Relaxed surfaces of Fe6Si2B (P-62m)

Miller indices refer to the conventional cell with roughly a = 6.2 Å, c = 2.8 Å. A slab's termination, or an adsorbate's site, needn't be the most stable one. Unless it was free, the lattice is the bulk crystal's, which may come from another functional.

A (11-21) slab (5 B, 30 Fe and 10 Si atoms, net moment 70.4 μB), relaxed in r2SCAN with the first 15 atoms held:
45
Lattice="6.8189 0 0 -1.5202 6.6473 0 0 0 23.7241" pbc="T T F"
B 0.63 0.79 10.254
Fe 1.933 2.425 10.286
Si 5.299 3.796 11.315
Si 2.519 6.012 11.315
Fe 4.028 1.762 11.56
Fe 0.82 4.319 11.56
Fe 1.933 0.352 11.83
Fe -0.088 1.963 11.83
Fe 4.859 6.096 11.887
B 1.889 2.37 12.376
Fe 3.193 4.005 12.409
Si 5.299 0.944 13.438
Si -0.261 5.376 13.438
Fe 5.287 3.342 13.683
Fe 2.079 5.899 13.683
Si 2.81 0.601 6.963
Si -0.041 2.873 6.963
Fe 5.106 1.145 7.414
Fe -0.022 5.233 7.414
Fe 4.722 3.862 7.63
Fe 2.712 5.464 7.63
Fe 2.248 2.82 7.732
B 4.73 5.934 7.922
Fe 0.724 0.909 8.111
Si 4.014 2.211 9.203
Si 1.261 4.406 9.203
Fe 2.758 0.164 9.451
Fe -0.455 2.725 9.451
Fe 5.486 0.377 9.667
Fe 3.615 4.535 9.733
Fe -0.856 5.432 9.667
Fe 3.197 1.896 13.968
Fe 1.135 3.539 13.968
Fe 0.822 1.031 14.071
B 3.139 3.938 14.457
Fe 4.448 5.58 14.452
Fe 4.952 0.813 15.746
Fe -0.312 5.008 15.746
Si 2.622 0.356 15.873
Si -0.237 2.636 15.873
Fe 2.121 2.661 16.004
Fe 4.414 3.532 16.065
Fe 2.459 5.09 16.065
Fe 0.412 0.517 16.502
B 4.46 5.595 16.5

A (10-10) slab (2 B, 12 Fe and 4 Si atoms, net moment 27.8 μB), relaxed in r2SCAN:
18
Lattice="2.9306 0 0 0 6.157 0 0 0 23.5741" pbc="T T F"
Fe 1.465 1.211 7.223
Si 0 3.109 7.214
Fe 0 5.409 7.783
Fe 0 1.488 9.114
Fe 1.465 3.799 9.11
B 1.465 6.119 9.132
Fe 0 5.403 10.436
Si 0 3.082 10.88
Fe 1.465 1.165 11.163
Fe 1.465 4.244 12.412
Si 0 0.003 12.695
Fe 0 2.325 13.138
B 1.465 3.041 14.442
Fe 1.465 0.72 14.464
Fe 0 4.566 14.46
Fe 0 2.33 15.792
Si 0 0.03 16.36
Fe 1.465 4.29 16.351

A (20-21) slab (6 B, 36 Fe and 12 Si atoms, net moment 84 μB), relaxed in r2SCAN with the first 20 atoms held:
54
Lattice="6.157 0 0 3.0785 7.9237 0 0 0 25.4415" pbc="T T F"
Fe 4.973 6.799 10.483
Fe 4.665 4.335 11.014
Fe 4.973 1.871 11.545
Si 3.079 7.699 11.672
Fe 6.903 3.466 11.97
Fe 2.368 5.419 12
B 6.157 5.419 12
Fe 6.903 7.373 12.03
Si 3.079 3.139 12.329
Fe 1.894 1.044 12.455
Fe 4.665 6.503 12.986
Fe 4.973 4.039 13.517
Si 6.157 1.943 13.644
Fe 6.903 5.633 13.942
Fe 3.825 1.617 14.002
B 6.157 7.587 13.972
Fe 8.525 7.587 13.972
Si 3.079 5.307 14.301
Fe 1.894 3.211 14.427
Fe 1.586 0.747 14.958
Fe 4.635 0.201 7.268
Si 3.114 3.221 7.583
Fe 8.065 5.275 7.805
B 6.333 1.066 8.1
Fe 6.914 3.075 8.073
Si 6.075 6.593 8.077
Fe 3.755 7.04 8.086
Fe 2.327 0.997 8.188
Fe 4.893 4.559 8.537
Fe 4.702 2.112 8.952
Fe 7.974 7.609 9.558
Si 3.092 5.524 9.756
Fe 0.747 1.309 10.049
Fe 2.345 3.26 10.014
B 6.128 3.25 10.024
Fe 6.883 5.214 10.011
Si 3.095 0.995 10.389
Fe 5.053 6.184 15.532
Si 6.199 4.073 15.596
B 3.07 1.824 15.944
Fe 3.85 3.77 15.889
Fe 5.441 1.806 15.951
Fe 6.904 7.78 15.95
Si 3.108 7.446 16.22
Fe 7.974 5.345 16.567
Fe 1.609 2.91 16.993
Fe 1.854 0.481 17.431
B 3.165 4.042 17.783
Fe 5.343 4.036 17.782
Fe 3.83 2.039 17.89
Fe 3.825 5.958 17.879
Si 6.166 6.338 17.879
Fe 8.03 7.765 18.124
Si 6.203 1.825 18.382

A (11-20) slab (4 B, 24 Fe and 8 Si atoms, net moment 56.1 μB), relaxed in r2SCAN with the first 15 atoms held:
36
Lattice="2.9306 0 0 0 10.6643 0 0 0 25.614" pbc="T T F"
Fe 1.465 3.281 10.457
Fe 1.465 7.383 10.457
Fe 1.465 0 10.931
Si 0 1.777 11.641
B 1.465 5.332 11.641
Si 0 8.887 11.641
Fe 0 4.04 12.387
Fe 0 6.624 12.387
Fe 0 0 13.227
Fe 1.465 2.051 13.535
Fe 1.465 8.613 13.535
Fe 1.465 5.332 14.009
B 1.465 0 14.719
Si 0 3.555 14.719
Si 0 7.11 14.719
Fe 0 0 7.008
Fe 1.465 1.924 7.475
Fe 1.465 8.74 7.475
Fe 1.465 5.332 8.136
Si 0 3.54 8.422
Si 0 7.124 8.422
B 1.465 0 8.551
Fe 0 1.299 9.319
Fe 0 9.365 9.319
Fe 0 5.332 10.111
Fe 0 1.284 15.484
Fe 0 9.38 15.484
Fe 0 5.332 16.344
Fe 1.465 3.269 16.567
Fe 1.465 7.395 16.567
Fe 1.465 0 17.076
Si 0 1.718 17.901
B 1.465 5.332 17.91
Si 0 8.946 17.901
Fe 0 3.976 18.43
Fe 0 6.688 18.43

A (21-31) slab (7 B, 42 Fe and 14 Si atoms, net moment 98.6 μB), relaxed in r2SCAN with the first 22 atoms held:
63
Lattice="6.8189 0 0 -0.2608 8.4967 0 0 0 25.5085" pbc="T T F"
Fe 2.768 0.238 11.157
Fe 5.471 0.499 11.368
Fe 1.933 2.622 11.419
Si 2.519 6.351 11.519
B 0.63 1.03 11.796
Fe 0.413 7.436 11.771
Si 5.299 4.206 12.073
Fe 4.859 6.576 12.052
Fe 0.82 4.774 12.179
Fe 4.028 2.298 12.818
Fe 6.731 2.56 13.029
Fe 3.193 4.682 13.08
Si 3.778 8.411 13.18
Fe 1.933 0.999 13.431
B 1.889 3.09 13.457
Fe 6.379 0.139 13.712
Si 6.558 6.266 13.733
Fe 2.079 6.834 13.84
Fe 5.287 4.358 14.479
Fe 1.171 4.62 14.689
Fe 4.452 6.742 14.74
Si 5.299 1.975 14.841
Si 1.257 6.424 6.917
Fe 1.003 0.199 7.366
Fe 3.569 7.014 7.381
Si -0.057 2.224 7.93
Fe -0.006 4.626 7.956
Fe 2.691 4.884 8.082
Fe 6.021 7.009 8.068
B 4.717 5.385 8.335
Fe 4.749 3.335 8.493
Si 2.907 0.254 8.667
Fe 2.137 2.511 8.838
Fe 5.242 0.61 8.856
Fe 1.298 6.734 9.451
Fe 0.71 0.594 9.726
Fe 3.967 6.941 9.698
Si 1.272 4.346 9.921
Fe 5.988 5.399 10.103
B 5.957 7.484 10.137
Si 4.013 2.108 10.355
Fe 3.641 4.508 10.362
Fe 6.361 2.729 10.472
Fe 3.197 3.042 15.138
B 3.153 5.158 15.119
Fe 0.844 2.214 15.441
Si 1.027 8.318 15.354
Fe 3.572 0.412 15.551
Fe 6.542 6.439 16.096
Fe 5.995 0.3 16.311
Fe 2.478 6.705 16.403
B 4.479 7.189 16.696
Si 6.594 4.198 16.797
Fe 4.434 5.108 16.787
Fe 2.115 4.294 16.959
Fe 4.963 2.467 17.111
Si 2.639 1.975 17.346
Fe 1.249 0.017 17.688
Fe 0.43 2.311 17.941
Fe 4.026 0.157 17.97
Si 1.095 6.088 18.186
B 5.999 0.788 18.283
Fe 5.773 7.151 18.317

A (31-40) slab (7 B, 42 Fe and 14 Si atoms, net moment 98.5 μB), relaxed in r2SCAN with the first 27 atoms held:
63
Lattice="2.9306 0 0 0 22.1995 0 0 0 25.795" pbc="T T F"
Si 0 15.369 10.748
Fe 1.465 0.657 11.052
Si 0 2.561 11.241
Fe 1.465 9.655 11.165
Fe 0 4.942 11.331
Fe 1.465 19.572 11.507
B 1.465 11.954 11.734
Fe 0 17.516 11.779
Fe 0 13.402 12.093
Si 0 21.346 12.227
Fe 1.465 6.634 12.531
Fe 1.465 15.631 12.644
Si 0 8.538 12.72
Fe 0 10.919 12.81
Fe 1.465 3.35 12.985
B 1.465 17.93 13.213
Fe 0 1.294 13.258
Fe 0 19.379 13.572
Si 0 5.123 13.706
Fe 1.465 12.61 14.01
Fe 1.465 21.608 14.123
Si 0 14.515 14.199
Fe 0 16.896 14.288
Fe 1.465 9.327 14.464
B 1.465 1.708 14.692
Fe 0 7.271 14.737
Fe 0 3.156 15.05
Fe 1.465 1.695 7.231
Fe 0 21.859 7.286
Si 0 3.518 7.674
Fe 1.465 20.118 8.251
Fe 1.465 7.631 8.709
B 1.465 0.064 8.772
Fe 0 5.602 8.771
Fe 0 1.505 9.149
Si 0 9.467 9.149
Si 0 18.773 9.623
Fe 1.465 3.709 9.689
Fe 1.465 16.966 9.875
Fe 0 21.181 9.859
Fe 1.465 13.536 10.167
B 1.465 5.958 10.251
Fe 0 11.544 10.261
Fe 0 7.433 10.61
Si 0 11.109 15.191
Fe 1.465 18.606 15.456
Fe 1.465 5.384 15.606
Fe 0 0.648 15.811
Si 0 20.485 15.789
Fe 1.465 15.293 15.912
B 1.465 7.643 16.163
Fe 0 13.257 16.22
Fe 0 9.119 16.531
Si 0 17.175 16.718
Fe 1.465 2.424 16.82
Fe 1.465 11.353 17.084
Si 0 4.261 17.293
Fe 0 6.622 17.295
B 1.465 13.69 17.679
Fe 0 15.174 17.887
Fe 1.465 8.385 18.3
Fe 0 12.543 18.653
Si 0 10.211 18.776

A (21-30) slab (6 B, 36 Fe and 12 Si atoms, net moment 84.1 μB), relaxed in r2SCAN with the first 23 atoms held:
54
Lattice="2.9306 0 0 0 16.29 0 0 0 26.7441" pbc="T T F"
Fe 0 7.228 11.124
Fe 1.465 13.426 11.101
Fe 0 11.354 11.186
Si 0 2.327 11.308
Fe 0 4.69 11.613
Fe 1.465 9.398 11.876
Si 0 15.126 11.979
B 1.465 11.636 12.651
Fe 1.465 6.265 12.961
Fe 1.465 2.954 13.116
Fe 0 13.046 13.14
Fe 0 0.882 13.201
Si 0 8.145 13.323
Fe 0 10.508 13.628
Fe 1.465 15.216 13.891
Si 0 4.654 13.995
B 1.465 1.164 14.666
Fe 1.465 12.083 14.977
Fe 1.465 8.772 15.131
Fe 0 2.574 15.155
Fe 0 6.699 15.216
Si 0 13.963 15.338
Fe 0 0.036 15.643
Fe 0 16.075 7.1
Fe 1.465 1.814 7.234
Si 0 3.589 7.831
Fe 1.465 14.26 7.905
B 1.465 0.054 8.619
Fe 0 1.453 9.126
Fe 0 5.538 9.131
Fe 1.465 7.502 9.205
Fe 1.465 10.988 9.235
Si 0 12.805 9.156
Fe 0 15.174 9.605
Si 0 9.276 9.839
Fe 1.465 3.58 9.865
B 1.465 5.777 10.63
Fe 1.465 0.447 10.952
Fe 1.465 4.74 15.889
Si 0 10.477 16.014
B 1.465 6.929 16.671
Fe 1.465 1.626 16.959
Fe 1.465 14.578 17.108
Fe 0 8.367 17.167
Fe 0 12.517 17.24
Si 0 3.463 17.46
Fe 0 5.8 17.699
Fe 1.465 10.54 17.926
Si 0 0.088 18.086
B 1.465 12.812 18.736
Fe 1.465 7.469 18.86
Fe 0 14.274 19.063
Si 0 9.246 19.505
Fe 0 11.58 19.599

A (21-31) slab (7 B, 42 Fe and 14 Si atoms, net moment 98.8 μB), relaxed in r2SCAN with the first 22 atoms held:
63
Lattice="6.8189 0 0 -0.2608 8.4967 0 0 0 25.7429" pbc="T T F"
Fe 5.287 4.358 11.136
Fe 1.171 4.62 11.347
Fe 4.452 6.742 11.398
Si 5.299 1.975 11.498
Fe 3.193 3.06 11.75
B 3.149 5.15 11.775
Fe 0.82 2.199 12.031
Si 0.999 8.326 12.052
Fe 3.6 0.397 12.158
Fe 6.547 6.418 12.797
Fe 2.431 6.68 13.008
Fe 5.972 0.305 13.058
Si 6.558 4.035 13.159
Fe 4.452 5.12 13.41
B 4.408 7.211 13.436
Si 2.519 1.89 13.712
Fe 2.079 4.26 13.691
Fe 4.859 2.457 13.819
Fe 0.987 8.478 14.457
Fe 3.951 0.243 14.668
Fe 0.413 2.366 14.719
Si 0.999 6.095 14.819
Si 4.126 2.166 7.006
Fe 6.437 2.619 7.325
Fe 2.787 0.288 7.921
Fe 5.501 0.527 8.107
Fe 2.049 2.715 8.053
Si 2.484 6.335 8.062
B 0.729 1.033 8.245
Si 5.195 4.196 8.5
Fe 0.439 7.47 8.464
Fe 0.749 4.756 8.873
Fe 4.756 6.499 8.857
Fe 4.026 2.302 9.503
Fe -0.065 2.547 9.653
Fe 3.183 4.706 9.692
Si 3.784 8.404 9.866
Fe 1.938 1.003 10.07
B 1.906 3.104 10.127
Fe 6.409 0.137 10.351
Si 6.549 6.255 10.391
Fe 2.065 6.825 10.509
B 5.938 0.771 15.093
Fe 5.715 7.164 15.11
Si 3.79 3.961 15.333
Fe 3.357 6.343 15.412
Fe 6.082 4.535 15.534
Fe 2.502 2.069 16.096
Fe 5.197 2.325 16.325
Fe 1.691 4.416 16.288
B 0.403 2.816 16.699
Si 2.293 8.285 16.711
Fe 0.404 0.711 16.764
Fe 4.642 8.417 16.963
Fe 0.668 6.561 17.094
Si 5.156 6.103 17.315
Fe 3.756 4.114 17.7
Fe 2.956 6.434 17.919
Fe 6.546 4.314 17.981
Si 3.748 1.63 18.207
Fe 1.671 2.786 18.347
B 1.719 4.902 18.282
Fe 6.088 2.007 18.507

A (10-11) slab (8 B, 48 Fe and 16 Si atoms, net moment 113.1 μB), relaxed in r2SCAN:
72
Lattice="6.157 0 0 0 12.1688 0 0 0 24.4129" pbc="T T F"
Fe 4.631 0.048 7.244
Fe 5.021 2.466 7.544
Fe 1.953 8.382 7.563
Si 3.05 10.505 7.66
Si 0.048 4.505 7.751
Fe 3.886 4.947 7.832
Fe 0.76 11.014 7.878
B 0.109 0.772 8.291
Fe 2.443 0.594 8.404
B 3.129 6.77 8.428
Fe 5.418 6.703 8.457
Si 2.985 2.938 8.565
Si 6.074 8.997 8.6
Fe 0.764 2.584 9.027
Fe 3.82 8.637 9.035
Fe 1.835 5.044 9.24
Fe 4.875 11.044 9.315
Fe 4.65 1.421 9.635
Fe 1.571 7.512 9.693
Fe 4.965 3.919 9.921
Fe 1.894 10.019 9.913
Fe 0.736 0.277 10.248
Fe 3.846 6.36 10.308
Si 0.013 5.926 10.541
Si 3.061 12.015 10.534
Fe 2.363 2.119 10.907
B 6.151 2.119 10.925
B 3.088 8.213 10.947
Fe 5.451 8.227 10.916
Si 3.063 4.375 11.324
Si 6.148 10.467 11.334
Fe 0.76 3.95 11.564
Fe 3.823 10.042 11.597
Fe 4.969 0.333 11.89
Fe 1.9 6.405 11.909
Fe 4.649 2.824 12.203
Fe 1.57 8.906 12.21
Fe 4.979 5.325 12.504
Fe 1.89 11.398 12.523
Fe 0.745 1.688 12.815
Fe 3.839 7.781 12.849
Si 3.069 1.263 13.079
Si 6.142 7.355 13.089
B 0.009 3.517 13.465
Fe 2.373 3.503 13.497
B 3.072 9.611 13.488
Fe 5.442 9.611 13.506
Si 3.091 5.804 13.872
Si 6.139 11.884 13.879
Fe 0.768 5.37 14.105
Fe 3.815 11.453 14.164
Fe 4.973 1.712 14.5
Fe 1.887 7.811 14.492
Fe 4.649 4.218 14.72
Fe 1.571 10.309 14.778
Fe 1.796 0.687 15.098
Fe 4.914 6.687 15.173
Fe 0.742 3.094 15.378
Fe 3.842 9.147 15.385
Si 2.996 2.733 15.813
Si 6.064 8.793 15.847
B 0.05 4.96 15.985
Fe 2.339 5.027 15.956
Fe 5.521 11.136 16.009
B 3.188 10.959 16.122
Fe 3.839 0.716 16.535
Fe 0.808 6.783 16.58
Si 3.126 7.226 16.662
Si 6.129 1.225 16.753
Fe 5.031 3.349 16.85
Fe 1.942 9.264 16.869
Fe 1.552 11.682 17.168

A (30-31) slab (7 B, 42 Fe and 14 Si atoms, net moment 98.5 μB), relaxed in r2SCAN with the first 24 atoms held:
63
Lattice="6.157 0 0 3.0785 10.2823 0 0 0 24.778" pbc="T T F"
Fe 6.903 5.682 10.524
Fe 4.973 7.328 10.635
Fe 2.368 3.759 10.869
B 6.157 3.759 10.869
Fe 4.973 0.189 11.103
Fe 0.746 1.836 11.214
Si 3.079 1.584 11.629
Fe 4.665 5.011 11.629
Si 3.079 8.439 11.629
Fe 6.903 8.187 12.044
Fe 4.973 9.834 12.155
Fe 2.368 6.264 12.389
B 6.157 6.264 12.389
Fe 4.973 2.695 12.623
Fe 6.903 4.341 12.734
Si 6.157 0.662 13.149
Si 3.079 4.09 13.149
Fe 4.665 7.517 13.149
Fe 3.825 0.411 13.564
Fe 1.894 2.057 13.675
B 6.157 8.77 13.909
Fe 8.525 8.77 13.909
Fe 4.973 5.201 14.143
Fe 6.903 6.847 14.254
Si 3.174 0.868 7.047
Fe 7.738 8.03 7.246
Fe 0.84 0.739 7.521
Fe 4.999 2.221 7.749
B 3.292 9.058 7.811
Fe 5.424 9.018 7.978
Fe 3.754 7.144 8.247
Si 3.04 3.354 8.322
Fe 1.831 5.364 8.299
Si 6.066 6.74 8.354
Fe 7.839 10.209 8.519
Fe 6.91 3.193 8.983
Fe 4.935 4.761 9.122
B 6.184 1.248 9.382
Fe 2.365 1.263 9.382
Fe 7.993 7.937 9.596
Fe 3.834 9.609 9.745
Fe 4.636 2.508 10.099
Si 6.185 9.386 10.137
Si 3.106 5.926 10.156
Si 3.097 6.577 14.629
Si 6.203 3.154 14.652
Fe 4.635 10.01 14.679
Fe 3.851 2.906 14.993
B 3.097 0.995 15.389
Fe 5.439 0.986 15.382
Fe 1.857 4.555 15.366
Fe 4.958 7.736 15.661
Fe 6.917 9.344 15.786
Fe 1.629 2.256 16.246
Si 6.148 5.716 16.402
Fe 7.957 7.199 16.434
Fe 3.822 5.392 16.529
Si 3.043 9.185 16.457
Fe 5.365 3.438 16.811
B 3.189 3.493 16.835
Fe 5.008 10.28 17.04
Fe 3.875 1.532 17.253
Si 6.211 1.282 17.731

A (31-40) slab (7 B, 42 Fe and 14 Si atoms, net moment 98.4 μB), relaxed in r2SCAN with the first 24 atoms held:
63
Lattice="2.9306 0 0 0 22.1995 0 0 0 24.3162" pbc="T T F"
B 1.465 5.977 10.255
Fe 0 11.54 10.301
Fe 0 7.425 10.614
Si 0 15.369 10.748
Fe 1.465 0.657 11.052
Si 0 2.561 11.241
Fe 1.465 9.655 11.165
Fe 0 4.942 11.331
Fe 1.465 19.572 11.507
B 1.465 11.954 11.734
Fe 0 17.516 11.779
Fe 0 13.402 12.093
Si 0 21.346 12.227
Fe 1.465 6.634 12.531
Fe 1.465 15.631 12.644
Si 0 8.538 12.72
Fe 0 10.919 12.81
Fe 1.465 3.35 12.985
B 1.465 17.93 13.213
Fe 0 1.294 13.258
Fe 0 19.379 13.572
Si 0 5.123 13.706
Fe 1.465 12.61 14.01
Fe 1.465 21.608 14.123
Fe 1.465 1.558 7.242
Fe 0 21.69 7.306
B 1.465 16.342 7.6
Fe 0 17.744 7.626
Si 0 3.431 7.666
Si 0 12.871 8.121
Fe 0 15.186 8.331
Fe 1.465 19.866 8.274
Fe 1.465 11.053 8.384
Fe 1.465 7.525 8.681
Fe 0 5.532 8.775
B 1.465 22.131 8.766
Fe 0 1.432 9.139
Si 0 9.37 9.129
Fe 1.465 16.931 9.635
Fe 1.465 3.671 9.689
Si 0 18.806 9.776
Fe 0 21.164 9.881
Fe 1.465 13.615 9.995
Si 0 14.502 14.179
Fe 0 16.892 14.293
Fe 1.465 9.327 14.449
B 1.465 1.665 14.69
Fe 0 7.258 14.687
Fe 0 3.143 15.059
Si 0 11.067 15.172
Fe 1.465 18.571 15.472
Fe 1.465 5.368 15.627
Fe 0 0.638 15.819
Fe 1.465 15.337 15.794
Si 0 20.476 15.789
B 1.465 7.748 16.053
Fe 0 13.255 16.29
Fe 0 9.145 16.592
Si 0 17.027 16.688
Fe 1.465 2.417 16.823
Fe 1.465 11.315 16.933
Fe 0 6.65 17.136
Si 0 4.274 17.305

A (10-11) slab (4 B, 24 Fe and 8 Si atoms, net moment 56.5 μB), relaxed in r2SCAN with the first 14 atoms held:
36
Lattice="6.157 0 0 3.0785 6.0844 0 0 0 24.1167" pbc="T T F"
Fe 0.746 0.279 10.261
Si 6.157 5.938 10.494
Fe 2.368 2.117 10.922
B 6.157 2.117 10.922
Si 3.079 4.381 11.35
Fe 6.903 3.956 11.584
Fe 4.973 0.32 11.91
Fe 4.665 2.823 12.206
Fe 4.973 5.326 12.503
Fe 6.903 1.69 12.829
Si 3.079 1.265 13.063
Fe 2.368 3.529 13.491
B 6.157 3.529 13.491
Si 3.079 5.792 13.919
Fe 4.651 0.054 7.235
Fe 5.01 2.438 7.552
Si 6.16 4.455 7.681
Fe 3.858 4.955 7.869
B 6.28 0.77 8.3
Fe 2.444 0.616 8.392
Si 3.002 2.933 8.594
Fe 6.925 2.577 9.033
Fe 7.991 4.984 9.316
Fe 4.66 1.421 9.645
Fe 4.981 3.933 9.913
Fe 6.915 5.372 14.122
Fe 4.944 1.738 14.486
Fe 4.654 4.227 14.752
Fe 1.843 0.642 15.159
Fe 6.906 3.07 15.383
Si 2.99 2.737 15.837
B 6.214 4.948 16.009
Fe 8.469 5.023 15.993
Fe 3.894 0.733 16.553
Si 6.195 1.154 16.666
Fe 5.057 3.29 16.861
